Relaxed crystal structures

Lu7Au2Te2 (Imm2), relaxed in PBE:
{"group": "Imm2", "cell": {"a": 4.016, "b": 15.159, "c": 9.553}, "sites": [["Lu", "2a", 0, 0, 0], ["Lu", "4d", 0, 0.1303, 0.415], ["Lu", "4d", 0, 0.3168, 0.6255], ["Lu", "4d", 0, 0.3592, 0.2639], ["Au", "4d", 0, 0.2347, 0.9286], ["Te", "2a", 0, 0, 0.6593], ["Te", "2b", 0, 0.5, 0.7663]]}

Lu7Ir2Te2 (Imm2), relaxed in PBE:
{"group": "Imm2", "cell": {"a": 3.893, "b": 15.36, "c": 9.331}, "sites": [["Lu", "2a", 0, 0, 0], ["Lu", "4d", 0, 0.1328, 0.4194], ["Lu", "4d", 0, 0.3142, 0.633], ["Lu", "4d", 0, 0.3542, 0.2722], ["Ir", "4d", 0, 0.2367, 0.932], ["Te", "2a", 0, 0, 0.6627], ["Te", "2b", 0, 0.5, 0.7662]]}

Lu7Pt2Sb2 (Imm2), relaxed in PBE:
{"group": "Imm2", "cell": {"a": 3.956, "b": 15.187, "c": 9.439}, "sites": [["Lu", "2a", 0, 0, 0], ["Lu", "4d", 0, 0.1244, 0.4169], ["Lu", "4d", 0, 0.3127, 0.6314], ["Lu", "4d", 0, 0.3589, 0.2707], ["Pt", "4d", 0, 0.2368, 0.9316], ["Sb", "2a", 0, 0, 0.6675], ["Sb", "2b", 0, 0.5, 0.7568]]}

Lu7Ir2Se2 (Imm2), relaxed in PBE:
{"group": "Imm2", "cell": {"a": 3.85, "b": 14.789, "c": 9.113}, "sites": [["Lu", "2a", 0, 0, 0], ["Lu", "4d", 0, 0.1254, 0.4152], ["Lu", "4d", 0, 0.3162, 0.6307], ["Lu", "4d", 0, 0.3604, 0.2622], ["Ir", "4d", 0, 0.237, 0.929], ["Se", "2a", 0, 0, 0.6581], ["Se", "2b", 0, 0.5, 0.7595]]}

Lu7Ir2S2 (Imm2), relaxed in PBE:
{"group": "Imm2", "cell": {"a": 3.811, "b": 14.486, "c": 8.978}, "sites": [["Lu", "2a", 0, 0, 0], ["Lu", "4d", 0, 0.121, 0.4095], ["Lu", "4d", 0, 0.3178, 0.6265], ["Lu", "4d", 0, 0.3649, 0.2521], ["Ir", "4d", 0, 0.2371, 0.924], ["S", "2a", 0, 0, 0.6505], ["S", "2b", 0, 0.5, 0.7532]]}

Lu7Pt2S2 (Imm2), relaxed in PBE:
{"group": "Imm2", "cell": {"a": 3.789, "b": 14.587, "c": 9.125}, "sites": [["Lu", "2a", 0, 0, 0], ["Lu", "4d", 0, 0.1189, 0.3992], ["Lu", "4d", 0, 0.3182, 0.6133], ["Lu", "4d", 0, 0.3696, 0.2444], ["Pt", "4d", 0, 0.238, 0.9087], ["S", "2a", 0, 0, 0.6406], ["S", "2b", 0, 0.5, 0.7459]]}

Lu5Y2Ir2S2 (Imm2), relaxed in PBE:
{"group": "Imm2", "cell": {"a": 3.835, "b": 14.555, "c": 9.061}, "sites": [["Lu", "2a", 0, 0, 0], ["Y", "4d", 0, 0.1201, 0.4134], ["Lu", "4d", 0, 0.3168, 0.6289], ["Lu", "4d", 0, 0.3655, 0.258], ["Ir", "4d", 0, 0.2343, 0.9263], ["S", "2a", 0, 0, 0.661], ["S", "2b", 0, 0.5, 0.7509]]}

Lu5Sc2Ir2S2 (Imm2), relaxed in PBE:
{"group": "Imm2", "cell": {"a": 3.826, "b": 14.192, "c": 8.719}, "sites": [["Lu", "2a", 0, 0, 0], ["Lu", "4d", 0, 0.122, 0.4102], ["Sc", "4d", 0, 0.3202, 0.6303], ["Lu", "4d", 0, 0.3604, 0.2517], ["Ir", "4d", 0, 0.2357, 0.9427], ["S", "2a", 0, 0, 0.6585], ["S", "2b", 0, 0.5, 0.7533]]}

Tm3Lu4Ir2S2 (Imm2), relaxed in PBE:
{"group": "Imm2", "cell": {"a": 3.821, "b": 14.563, "c": 8.973}, "sites": [["Tm", "2a", 0, 0, 0], ["Tm", "4d", 0, 0.1204, 0.4109], ["Lu", "4d", 0, 0.3179, 0.6266], ["Lu", "4d", 0, 0.3636, 0.2533], ["Ir", "4d", 0, 0.2385, 0.9254], ["S", "2a", 0, 0, 0.6566], ["S", "2b", 0, 0.5, 0.7514]]}
